Relaxed structures from a DFT study of an O vacancy holding one H in amorphous InGaZnO4

They can include metastable forms and reference structures, such as a clean host or a free molecule. Learned potentials proposed many of the starting structures, and made any amorphous part.

A periodic cell (Ga24HIn24O95Zn24, charge -1), relaxed in HSE06:
168
Lattice="12.9229 0 0 0 12.9229 0 0 0 12.9229" pbc="T T T"
O 5.748 0.736 0.104
Ga 11.216 1.951 0.057
O 8.546 8.369 0.088
O 9.681 2.916 0.153
Ga 7.025 5.038 0.193
Ga 0.176 10.628 0.306
In 3.748 0.396 0.605
O 8.844 5.536 0.612
O 1.553 4.045 0.651
O 11.472 9.831 0.665
O 10.931 0.189 0.919
Ga 9.717 7.128 0.936
O 6.482 10.42 1.05
Ga 3.336 4.185 1.188
O 3.405 11.144 1.214
O 4.762 8.062 1.346
In 6.829 8.382 1.299
O 8.101 12.894 1.381
Ga 0.074 0.654 1.681
O 12.079 2.347 1.703
O 6.933 3.872 1.678
Zn 6.567 1.033 1.849
Ga 1.769 6.941 1.839
O 0.27 11.741 1.77
O 1.997 0.874 1.878
In 9.177 3.939 1.938
In 12.811 4.353 1.949
Ga 5.092 11.026 2.033
O 3.196 5.84 2.197
Ga 9.663 12.869 2.27
O 10.443 7.681 2.496
Zn 10.99 9.605 2.536
Zn 2.102 11.774 2.515
O 4.981 12.804 2.476
O 2.248 8.527 2.66
O 3.607 3.288 2.787
O 0.371 6.27 2.825
O 10.947 4.504 2.93
O 7.277 7.211 2.869
Ga 4.06 8.387 2.974
O 10.233 11.389 3.193
O 9.604 1.417 3.42
O 4.881 9.96 3.498
O 12.7 0.739 3.612
Ga 6.727 3.674 3.556
O 6.51 1.82 3.669
In 2.064 2.13 3.661
Zn 3.829 4.997 3.834
Zn 11.113 6.352 3.759
In 11.429 2.404 3.863
O 0.487 3.442 3.873
O 8.474 4.184 3.896
O 12.292 9.771 4.075
Zn 1.327 9.37 4.153
Zn 5.02 0.599 4.312
O 5.696 4.936 4.318
Ga 6.338 6.676 4.299
O 1.695 11.274 4.291
O 4.601 7.416 4.415
In 12.465 11.879 4.541
O 7.965 9.818 4.746
O 3.209 0.983 4.83
Zn 8.14 1.308 4.771
Zn 0.987 6.295 4.758
Zn 9.207 11.271 4.831
Zn 6.009 10.228 5.045
O 2.742 5.483 5.402
O 10.262 7.618 5.392
O 12.204 5.72 5.463
O 1.579 8.02 5.542
Ga 8.559 8.345 5.649
Zn 11.559 9.002 5.64
O 5.069 12.043 5.615
Zn 9.242 3.929 5.657
O 11.035 2.959 5.854
Zn 12.847 3.904 5.946
O 7.145 7.186 5.863
Zn 3.42 7.357 5.918
O 8.12 12.58 5.88
O 7.783 2.717 6.031
O 10.848 11.759 5.997
In 2.747 12.227 5.96
O 1.703 3.003 6.39
O 0.629 12.794 6.369
Ga 2.892 4.322 6.824
Zn 10.924 6.257 6.824
O 5.922 9.863 6.975
O 2.531 10.451 6.98
Zn 6.446 12.017 6.978
Zn 1.25 9.062 7.214
O 4.552 3.697 7.311
O 12.293 9.63 7.279
O 9.658 4.847 7.427
O 8.674 8.753 7.471
In 9.365 12.47 7.592
Ga 7.623 2.217 7.739
O 4.121 7.767 7.696
Zn 4.153 9.902 7.731
In 12.315 11.742 7.695
In 0.997 1.58 7.759
O 2.936 0.593 7.872
In 6.605 8.107 7.856
O 6.246 0.998 7.973
O 12.729 3.631 8.069
O 9.258 1.51 8.216
In 10.834 2.859 8.197
O 2.382 5.316 8.309
In 4.424 1.941 8.396
O 11.288 7.233 8.41
O 12.011 0.973 8.495
Zn 5.728 4.628 8.614
In 10.397 9.138 8.583
O 6.85 6.202 8.657
O 7.603 11.822 8.703
Ga 8.461 5.208 8.812
O 1.396 7.935 8.841
O 10.516 11.25 8.784
O 7.455 3.631 8.89
Ga 2.971 6.982 8.896
Zn 0.803 4.658 9.271
O 0.775 11.879 9.33
O 4.264 10.935 9.372
Ga 12.676 7.522 9.559
In 2.863 12.477 9.792
Ga 6.451 12.886 9.804
O 1.514 1.548 10.035
O 4.684 3.556 10.029
O 6.312 8.728 9.987
O 4.733 0.76 10.135
O 10.285 3.673 10.144
Zn 8.199 10.697 10.205
O 9.115 8.993 10.29
O 11.973 9.053 10.324
O 8.957 6.015 10.391
Zn 0.509 10.302 10.446
In 12.616 0.47 10.484
O 12.785 5.951 10.508
O 3.758 6.534 10.494
H 2.04 9.901 10.656
Ga 5.199 10.058 10.678
O 7.37 1.226 10.761
O 1.852 4.345 10.977
Ga 3.683 4.743 10.96
In 7.706 7.537 11.045
In 8.794 2.611 11.127
O 6.475 11.389 11.089
O 10.611 1.016 11.322
In 10.739 5.382 11.359
In 5.607 2.244 11.601
O 12.22 11.605 11.691
O 7.073 3.747 11.823
In 10.424 9.202 11.928
O 4.012 9.336 11.904
O 2.786 12.274 11.871
In 1.722 2.452 11.958
O 9.187 11.156 11.951
Ga 0.825 5.464 12.191
Ga 10.546 12.28 12.208
O 10.851 7.186 12.391
O 0.071 1.365 12.473
O 6.394 6.72 12.515
In 4.118 7.238 12.505
Ga 2.552 10.466 12.465
O 3.627 2.408 12.714
O 4.244 5.037 12.7
O 12.156 4.706 12.784
O 1.783 6.896 12.9
Zn 7.339 11.821 12.872

A periodic cell (Ga24HIn24O95Zn24, charge +1), relaxed in r2SCAN:
168
Lattice="12.9229 0 0 0 12.9229 0 0 0 12.9229" pbc="T T T"
O 5.795 0.715 0.144
O 9.673 2.868 0.111
O 8.552 8.325 0.092
Ga 6.984 4.998 0.231
Ga 11.854 11.515 0.498
O 10.644 0.047 0.668
In 3.801 0.554 0.725
O 1.586 3.946 0.66
O 8.786 5.478 0.67
O 11.226 9.878 0.792
O 6.307 10.398 0.862
Ga 9.676 7.055 0.974
Ga 3.375 4.096 1.188
In 6.804 8.39 1.248
O 3.225 11.337 1.223
O 0.503 12.016 1.207
O 4.721 8.151 1.314
O 7.925 12.762 1.503
O 12.093 2.204 1.652
O 6.875 3.75 1.68
Ga 1.746 6.892 1.802
Ga 0.355 0.802 1.922
Zn 6.568 1.117 1.89
In 9.162 3.832 1.928
In 12.815 4.275 1.913
Ga 4.975 10.973 1.92
O 2.146 1.105 2.104
O 3.248 5.847 2.096
Ga 9.55 12.821 2.229
O 4.879 12.745 2.539
O 10.419 7.575 2.553
O 2.215 8.469 2.637
Zn 10.904 9.462 2.675
O 0.382 6.191 2.818
O 7.276 7.22 2.824
O 3.745 3.359 2.874
O 10.958 4.395 2.914
Ga 4.025 8.384 2.962
O 10.241 11.384 3.149
Zn 2.727 12.294 3.059
O 9.537 1.438 3.309
O 4.777 10.008 3.471
O 12.585 0.619 3.638
Ga 6.702 3.681 3.579
O 6.492 1.809 3.718
Zn 3.916 5.175 3.781
Zn 11.177 6.275 3.751
In 11.374 2.357 3.851
O 0.435 3.377 3.882
O 8.463 4.185 3.882
In 2.253 2.404 3.988
Zn 1.334 9.361 4.101
O 12.307 9.748 4.068
Ga 6.399 6.71 4.298
O 1.715 11.255 4.278
Zn 5.146 0.556 4.398
O 5.737 4.977 4.369
O 4.629 7.427 4.398
O 3.202 0.725 4.649
Zn 0.992 6.331 4.75
O 7.903 9.815 4.74
In 12.528 11.813 4.661
Zn 8.175 1.318 4.779
Zn 9.175 11.252 4.766
Zn 5.954 10.196 5.022
O 2.763 5.495 5.352
O 12.194 5.733 5.438
O 10.291 7.738 5.464
O 1.625 8.015 5.525
Zn 9.22 4.005 5.645
Ga 8.572 8.395 5.702
Zn 11.429 9.268 5.714
O 5.106 12.016 5.657
O 11.017 2.94 5.843
Zn 12.834 3.915 5.871
O 7.183 7.187 5.885
Zn 3.455 7.372 5.92
O 8.176 12.576 5.864
O 7.797 2.733 6.025
O 10.852 11.444 6.009
In 2.795 12.13 6.055
O 1.875 2.946 6.203
O 0.652 12.693 6.43
Ga 2.968 4.349 6.779
Zn 10.972 6.367 6.829
O 5.871 9.838 6.989
O 2.504 10.35 6.999
Zn 6.511 11.927 6.98
Zn 1.251 8.929 7.233
O 4.618 3.723 7.314
O 9.699 4.911 7.361
O 12.34 9.551 7.389
O 8.657 8.826 7.525
In 9.419 12.383 7.591
In 1.042 1.58 7.674
Ga 7.672 2.191 7.725
O 4.184 7.695 7.709
O 2.987 0.549 7.808
In 6.592 8.058 7.843
Zn 4.12 9.833 7.778
O 12.85 3.541 7.938
In 12.436 11.614 7.853
O 6.28 0.991 7.991
In 10.875 2.825 8.101
O 9.296 1.451 8.183
O 2.349 5.296 8.244
O 12.034 0.896 8.404
In 4.442 1.942 8.388
O 11.342 7.194 8.517
In 10.432 9.105 8.633
Zn 5.812 4.616 8.66
O 7.604 11.764 8.678
Ga 8.584 5.189 8.827
O 6.929 6.199 8.761
O 7.561 3.596 8.927
Ga 3.016 6.906 8.91
O 10.568 11.241 8.864
O 1.507 7.973 8.965
Zn 0.824 4.582 9.251
O 3.936 10.773 9.488
Ga 12.765 7.533 9.643
O 0.799 11.73 9.59
In 2.825 12.544 9.849
Ga 6.482 12.904 9.763
O 1.545 1.528 9.856
O 4.753 3.494 10.01
O 10.333 3.75 9.985
O 6.419 8.839 9.971
O 4.717 0.729 10.134
Zn 7.955 10.453 10.115
O 9.148 8.907 10.309
In 12.541 0.493 10.396
O 12.872 5.889 10.501
O 8.997 5.951 10.454
O 3.818 6.43 10.487
O 12.081 9.037 10.477
Ga 5.148 10.047 10.636
O 7.425 1.172 10.802
O 1.906 4.21 10.95
In 8.781 2.731 10.992
Ga 3.728 4.652 10.961
In 7.692 7.445 11.03
Zn 0.444 10.373 11.015
O 6.289 11.437 11.018
O 10.448 1.176 11.098
In 10.833 5.391 11.331
H 3.102 9.218 11.362
In 5.659 2.218 11.608
O 11.728 11.671 11.554
O 3.986 9.076 11.73
Ga 9.98 12.468 11.671
O 7.073 3.765 11.801
O 8.84 11.154 11.841
In 1.824 2.248 11.87
In 10.399 9.141 11.96
O 2.497 12.88 12.014
O 12.868 1.49 12.202
Ga 0.889 5.316 12.184
O 6.376 6.702 12.541
O 10.882 7.146 12.477
In 4.102 7.067 12.601
O 4.326 4.948 12.702
O 3.711 2.485 12.766
O 12.179 4.629 12.771
Ga 1.86 11.235 12.844
Zn 7.154 11.899 12.824
Ga 11.202 1.902 12.918
O 1.801 6.807 12.859

A periodic cell (Ga24HIn24O95Zn24, charge +1), relaxed in HSE06:
168
Lattice="12.9229 0 0 0 12.9229 0 0 0 12.9229" pbc="T T T"
O 5.759 0.737 0.147
O 9.684 2.863 0.125
O 8.546 8.322 0.093
Ga 6.996 4.995 0.225
Ga 11.87 11.506 0.48
O 10.658 0.03 0.667
In 3.785 0.568 0.729
O 1.574 3.956 0.659
O 8.786 5.483 0.679
O 11.248 9.87 0.764
O 6.321 10.399 0.899
Ga 9.676 7.058 0.97
Ga 3.355 4.108 1.191
In 6.803 8.391 1.248
O 3.24 11.351 1.213
O 0.509 12.023 1.188
O 4.732 8.122 1.304
O 7.937 12.817 1.447
O 12.107 2.18 1.643
O 6.894 3.757 1.679
Ga 1.742 6.882 1.799
Ga 0.355 0.783 1.946
Zn 6.568 1.135 1.877
In 9.171 3.844 1.918
In 12.818 4.245 1.904
Ga 4.976 10.981 1.928
O 2.143 1.092 2.126
O 3.241 5.846 2.104
Ga 9.542 12.804 2.214
O 10.44 7.567 2.537
O 4.867 12.748 2.546
O 2.215 8.459 2.627
Zn 10.901 9.468 2.659
O 0.387 6.163 2.816
O 7.279 7.259 2.836
O 3.713 3.365 2.876
O 10.971 4.365 2.896
Ga 4.025 8.372 2.943
O 10.151 11.329 3.104
Zn 2.754 12.3 3.076
O 9.553 1.39 3.328
O 4.767 9.996 3.459
O 12.539 0.581 3.629
Ga 6.726 3.679 3.575
O 6.494 1.813 3.715
Zn 11.228 6.252 3.701
In 11.366 2.337 3.847
Zn 3.926 5.172 3.785
O 0.425 3.334 3.873
O 8.49 4.145 3.874
In 2.252 2.404 3.996
Zn 1.335 9.37 4.084
O 12.313 9.785 4.059
O 5.76 4.984 4.34
Ga 6.4 6.723 4.295
O 1.735 11.267 4.294
Zn 5.143 0.563 4.402
O 4.625 7.419 4.383
O 3.201 0.743 4.677
In 12.571 11.819 4.703
Zn 8.178 1.32 4.781
Zn 0.998 6.332 4.761
O 7.886 9.828 4.775
Zn 9.166 11.259 4.762
Zn 5.935 10.191 5.029
O 2.767 5.484 5.359
O 12.193 5.73 5.429
O 10.284 7.785 5.485
O 1.629 8.023 5.514
Zn 9.227 3.985 5.657
Ga 8.561 8.409 5.718
Zn 11.424 9.311 5.707
O 5.106 12.017 5.662
O 11.017 2.922 5.838
Zn 12.812 3.902 5.868
O 7.174 7.201 5.883
Zn 3.456 7.367 5.913
O 8.182 12.578 5.877
O 7.796 2.728 6.031
O 10.859 11.459 5.991
In 2.808 12.141 6.072
O 1.851 2.947 6.213
O 0.659 12.694 6.455
Ga 2.953 4.34 6.787
Zn 10.954 6.384 6.81
O 5.862 9.831 7.004
O 2.516 10.363 6.995
Zn 6.519 11.919 6.982
Zn 1.254 8.944 7.223
O 4.593 3.706 7.329
O 9.7 4.915 7.368
O 12.348 9.578 7.383
O 8.645 8.821 7.544
In 9.419 12.388 7.587
In 1.041 1.579 7.689
Ga 7.675 2.19 7.73
O 4.165 7.692 7.711
O 2.988 0.559 7.817
In 6.595 8.06 7.848
Zn 4.11 9.824 7.798
In 12.437 11.62 7.868
O 6.283 0.996 8
O 12.834 3.524 7.951
In 10.873 2.822 8.118
O 9.306 1.453 8.163
O 2.341 5.293 8.245
O 12.041 0.893 8.421
In 4.45 1.933 8.395
O 11.347 7.223 8.495
In 10.424 9.106 8.625
Zn 5.806 4.606 8.658
O 6.92 6.195 8.732
O 7.612 11.777 8.685
Ga 8.567 5.192 8.819
O 10.563 11.232 8.832
O 7.555 3.601 8.913
Ga 3.005 6.903 8.912
O 1.496 7.962 8.95
Zn 0.815 4.585 9.249
O 3.936 10.781 9.504
Ga 12.759 7.535 9.632
O 0.807 11.742 9.588
Ga 6.488 12.908 9.77
O 1.553 1.525 9.854
In 2.83 12.551 9.853
O 4.744 3.491 10.024
O 10.315 3.739 10.001
O 6.435 8.835 9.981
O 4.72 0.727 10.13
Zn 7.964 10.459 10.12
O 9.166 8.913 10.317
In 12.551 0.494 10.399
O 8.997 5.962 10.438
O 12.855 5.892 10.492
O 3.803 6.419 10.485
O 12.089 9.031 10.483
Ga 5.158 10.045 10.629
O 7.413 1.189 10.798
In 8.782 2.722 11.022
O 1.893 4.212 10.954
Ga 3.714 4.646 10.967
In 7.714 7.456 11.044
Zn 0.462 10.364 10.995
O 6.291 11.435 11.017
O 10.438 1.173 11.115
In 10.83 5.386 11.319
H 3.114 9.284 11.478
O 11.74 11.686 11.542
In 5.651 2.217 11.604
O 4.02 9.059 11.724
Ga 9.994 12.464 11.686
O 7.075 3.748 11.813
O 8.845 11.163 11.834
In 1.821 2.251 11.856
In 10.42 9.121 11.951
O 2.498 12.892 12.012
O 12.861 1.528 12.165
Ga 0.878 5.321 12.184
O 6.387 6.689 12.527
O 10.859 7.134 12.46
In 4.11 7.058 12.588
O 4.307 4.952 12.704
O 3.686 2.491 12.764
O 12.171 4.651 12.773
Ga 1.872 11.252 12.846
Zn 7.159 11.884 12.825
Ga 11.204 1.887 12.919
O 1.799 6.8 12.862

A periodic cell (Ga24HIn24O95Zn24, charge +1), relaxed in r2SCAN:
168
Lattice="12.9229 0 0 0 12.9229 0 0 0 12.9229" pbc="T T T"
Ga 11.208 1.856 0.027
O 5.796 0.676 0.092
O 9.68 2.838 0.129
O 8.544 8.314 0.089
Ga 6.974 5 0.226
O 8.802 5.465 0.631
Ga 11.952 11.468 0.552
O 10.678 0.014 0.679
In 3.766 0.42 0.666
O 1.582 3.972 0.669
O 11.182 9.88 0.805
O 6.326 10.38 0.837
Ga 9.663 7.052 0.987
Ga 3.364 4.144 1.219
In 6.79 8.371 1.25
O 3.284 11.034 1.199
O 4.718 8.068 1.344
O 7.955 12.737 1.501
O 12.052 2.245 1.689
O 6.882 3.776 1.678
O 0.313 11.954 1.665
Zn 6.544 1.052 1.866
In 9.159 3.834 1.931
In 12.807 4.332 1.924
Ga 1.75 6.936 1.85
Ga 0.302 0.851 1.967
Ga 5.033 10.959 1.96
O 2.139 0.93 2.08
O 3.184 5.828 2.185
Ga 9.574 12.845 2.235
O 4.919 12.74 2.447
Zn 2.118 11.726 2.539
O 10.388 7.589 2.565
O 2.231 8.508 2.699
Zn 10.926 9.457 2.685
O 3.722 3.308 2.838
O 0.343 6.261 2.825
O 7.285 7.189 2.813
O 10.95 4.442 2.923
Ga 4.05 8.366 2.99
O 10.342 11.47 3.207
O 9.569 1.473 3.303
O 4.894 9.946 3.473
Ga 6.706 3.652 3.57
O 6.503 1.784 3.687
O 12.711 0.785 3.788
O 0.493 3.452 3.841
Zn 3.904 5.079 3.816
Zn 11.154 6.312 3.79
In 2.208 2.291 3.909
In 11.385 2.435 3.885
O 8.463 4.187 3.885
O 12.291 9.747 4.093
Zn 1.298 9.331 4.19
Zn 5.066 0.525 4.3
Ga 6.406 6.674 4.289
O 1.666 11.259 4.288
O 5.736 4.943 4.366
O 4.648 7.402 4.419
In 12.437 11.862 4.596
Zn 8.171 1.327 4.746
Zn 0.992 6.297 4.748
O 7.988 9.796 4.713
Zn 9.211 11.259 4.778
O 3.318 0.976 4.934
Zn 6.059 10.205 4.995
O 2.751 5.475 5.36
O 12.204 5.717 5.461
O 10.329 7.715 5.457
O 1.629 7.985 5.569
O 5.124 11.972 5.599
Zn 9.228 4.019 5.652
Ga 8.606 8.363 5.689
Zn 11.436 9.27 5.749
O 8.21 12.596 5.847
O 11.038 2.969 5.884
Zn 12.86 3.92 5.915
O 7.209 7.167 5.868
Zn 3.461 7.303 5.912
O 7.818 2.736 6.011
O 10.855 11.441 6.037
In 2.749 12.196 5.957
O 1.764 2.993 6.266
O 0.629 12.704 6.429
Ga 2.918 4.346 6.803
Zn 10.989 6.352 6.85
Zn 6.536 12.019 6.907
O 5.982 9.83 6.965
O 2.52 10.416 6.985
Zn 1.274 8.964 7.23
O 4.585 3.747 7.311
O 9.699 4.911 7.383
O 12.366 9.563 7.406
O 8.692 8.783 7.518
Zn 4.193 9.817 7.457
In 9.445 12.389 7.593
In 1.009 1.59 7.697
Ga 7.697 2.205 7.71
O 4.196 7.715 7.682
In 6.628 8.037 7.84
O 2.936 0.568 7.854
O 6.302 0.995 7.929
In 12.46 11.625 7.871
O 12.822 3.556 8.039
O 9.309 1.454 8.194
In 10.873 2.834 8.152
O 2.327 5.36 8.245
In 4.457 1.938 8.306
O 12.059 0.891 8.475
O 11.374 7.216 8.506
O 7.62 11.769 8.635
Zn 5.794 4.605 8.669
In 10.441 9.116 8.655
Ga 8.563 5.189 8.828
O 6.912 6.183 8.751
O 7.547 3.595 8.918
Ga 3.031 6.951 8.906
O 10.586 11.25 8.881
O 1.548 8.062 8.997
Zn 0.81 4.653 9.268
O 3.852 10.601 9.432
Ga 12.784 7.59 9.634
H 3.06 10.05 9.563
O 0.842 11.705 9.611
Ga 6.516 12.912 9.716
In 2.82 12.648 9.864
O 4.752 0.725 10.043
O 1.532 1.541 10.01
O 4.724 3.502 10.01
O 10.317 3.741 10.039
O 6.386 8.797 9.981
Zn 7.948 10.469 10.092
O 9.128 8.924 10.314
O 9.001 5.977 10.434
In 12.591 0.453 10.469
O 12.861 5.963 10.518
O 3.844 6.472 10.48
O 12.044 9.061 10.469
Ga 5.149 9.97 10.736
O 7.428 1.173 10.777
O 6.251 11.417 10.928
In 8.776 2.717 11.038
O 1.899 4.321 10.96
Ga 3.743 4.686 10.973
In 7.691 7.449 11.046
O 10.526 1.152 11.143
Zn 0.49 10.317 11.06
In 10.813 5.403 11.345
In 5.624 2.192 11.584
O 11.812 11.634 11.619
Ga 10.046 12.437 11.734
O 7.046 3.748 11.805
O 3.895 9.255 11.834
O 8.823 11.191 11.808
O 2.872 12.336 11.92
In 1.719 2.438 11.957
In 10.388 9.136 11.968
Ga 0.869 5.433 12.182
O 0.024 1.343 12.379
Ga 2.51 10.507 12.443
O 6.361 6.698 12.525
O 10.887 7.147 12.499
In 4.066 7.183 12.533
O 3.652 2.38 12.712
O 4.279 4.984 12.724
O 12.203 4.635 12.753
Zn 7.141 11.906 12.797
O 1.799 6.869 12.905

A periodic cell (Ga24HIn24O95Zn24, charge +1), relaxed in HSE06:
168
Lattice="12.9229 0 0 0 12.9229 0 0 0 12.9229" pbc="T T T"
Ga 11.207 1.845 0.033
O 5.77 0.697 0.087
O 9.689 2.837 0.147
O 8.543 8.317 0.091
Ga 6.992 5.004 0.218
Ga 11.971 11.461 0.536
O 8.812 5.475 0.632
O 10.695 0 0.684
In 3.76 0.428 0.66
O 1.573 3.98 0.668
O 11.211 9.87 0.774
O 6.337 10.379 0.867
Ga 9.671 7.063 0.98
Ga 3.347 4.166 1.219
In 6.792 8.372 1.248
O 3.291 11.037 1.202
O 4.729 8.049 1.335
O 7.967 12.78 1.451
O 0.346 11.96 1.615
O 12.064 2.226 1.684
O 6.907 3.798 1.677
Ga 1.743 6.929 1.85
Zn 6.541 1.052 1.857
In 9.169 3.856 1.921
In 12.812 4.304 1.923
Ga 0.298 0.834 1.994
Ga 5.031 10.961 1.967
O 2.134 0.932 2.093
O 3.181 5.835 2.19
Ga 9.567 12.821 2.223
O 4.916 12.742 2.439
O 10.412 7.588 2.55
Zn 2.12 11.733 2.54
O 2.232 8.497 2.694
Zn 10.907 9.477 2.672
O 3.71 3.324 2.831
O 0.353 6.231 2.827
O 7.287 7.224 2.822
O 10.963 4.416 2.913
Ga 4.051 8.357 2.975
O 10.259 11.401 3.16
O 9.582 1.415 3.326
O 4.887 9.935 3.467
Ga 6.727 3.651 3.562
O 6.498 1.788 3.681
O 12.647 0.734 3.776
O 0.49 3.395 3.83
Zn 3.919 5.089 3.819
Zn 11.193 6.298 3.755
In 2.228 2.292 3.892
In 11.371 2.41 3.88
O 8.489 4.143 3.878
O 12.296 9.777 4.09
Zn 1.298 9.334 4.179
Zn 5.055 0.524 4.295
O 5.76 4.95 4.341
Ga 6.409 6.687 4.286
O 1.681 11.267 4.296
O 4.642 7.389 4.404
Zn 8.168 1.328 4.746
O 7.975 9.803 4.742
In 12.48 11.855 4.661
Zn 0.997 6.297 4.764
Zn 9.202 11.265 4.775
O 3.304 0.976 4.935
Zn 6.043 10.197 5.005
O 2.755 5.461 5.367
O 12.206 5.709 5.456
O 10.326 7.739 5.465
O 1.631 7.991 5.565
O 5.122 11.976 5.603
Zn 9.236 3.993 5.664
Ga 8.602 8.371 5.696
Zn 11.436 9.29 5.743
O 11.039 2.951 5.875
Zn 12.843 3.899 5.912
O 7.205 7.18 5.864
Zn 3.46 7.297 5.905
O 8.212 12.597 5.858
O 7.814 2.73 6.017
O 10.852 11.455 6.023
In 2.761 12.2 5.97
O 1.743 2.992 6.291
O 0.636 12.697 6.454
Ga 2.903 4.337 6.813
Zn 10.975 6.359 6.836
Zn 6.541 12.024 6.909
O 5.973 9.82 6.979
O 2.537 10.424 6.977
Zn 1.279 8.981 7.227
O 4.56 3.73 7.328
O 9.703 4.905 7.395
O 12.374 9.59 7.398
O 8.692 8.777 7.527
Zn 4.188 9.8 7.501
In 9.443 12.395 7.586
In 1.009 1.589 7.716
Ga 7.698 2.203 7.715
O 4.174 7.709 7.684
In 6.645 8.043 7.842
O 2.935 0.578 7.867
O 6.301 1 7.937
In 12.461 11.63 7.895
O 12.803 3.541 8.057
O 9.319 1.457 8.172
In 10.865 2.837 8.17
O 2.319 5.357 8.249
In 4.46 1.93 8.314
O 12.067 0.889 8.491
O 11.381 7.244 8.483
In 10.436 9.12 8.65
O 7.626 11.785 8.642
Zn 5.79 4.599 8.662
O 6.907 6.183 8.719
Ga 8.549 5.191 8.823
O 7.539 3.601 8.902
Ga 3.016 6.949 8.907
O 10.579 11.243 8.85
O 1.535 8.054 8.99
Zn 0.798 4.656 9.267
O 3.852 10.595 9.452
Ga 12.774 7.593 9.626
H 3.064 10.053 9.606
O 0.847 11.725 9.613
Ga 6.519 12.917 9.723
In 2.819 12.662 9.877
O 4.752 0.726 10.039
O 1.539 1.542 10.014
O 4.717 3.509 10.025
O 6.405 8.793 9.991
O 10.297 3.733 10.06
Zn 7.96 10.481 10.097
O 9.144 8.933 10.319
O 9 5.988 10.421
In 12.596 0.465 10.473
O 12.843 5.968 10.512
O 3.822 6.473 10.483
O 12.047 9.062 10.466
Ga 5.163 9.964 10.736
O 7.415 1.195 10.768
O 6.254 11.416 10.927
O 1.884 4.33 10.967
Ga 3.728 4.691 10.976
Zn 0.499 10.318 11.047
In 8.777 2.707 11.073
In 7.714 7.462 11.059
O 10.511 1.15 11.16
In 10.807 5.4 11.34
In 5.618 2.198 11.579
O 11.822 11.654 11.609
O 7.051 3.736 11.817
O 3.919 9.253 11.842
O 8.828 11.203 11.803
Ga 10.058 12.435 11.751
O 2.89 12.335 11.922
In 1.714 2.454 11.951
In 10.406 9.124 11.957
Ga 0.854 5.446 12.181
O 0.012 1.386 12.34
Ga 2.53 10.508 12.446
O 6.376 6.691 12.515
O 10.869 7.143 12.478
In 4.069 7.183 12.528
O 3.631 2.379 12.704
O 4.258 4.995 12.722
O 12.196 4.663 12.763
Zn 7.141 11.896 12.797
O 1.794 6.868 12.91
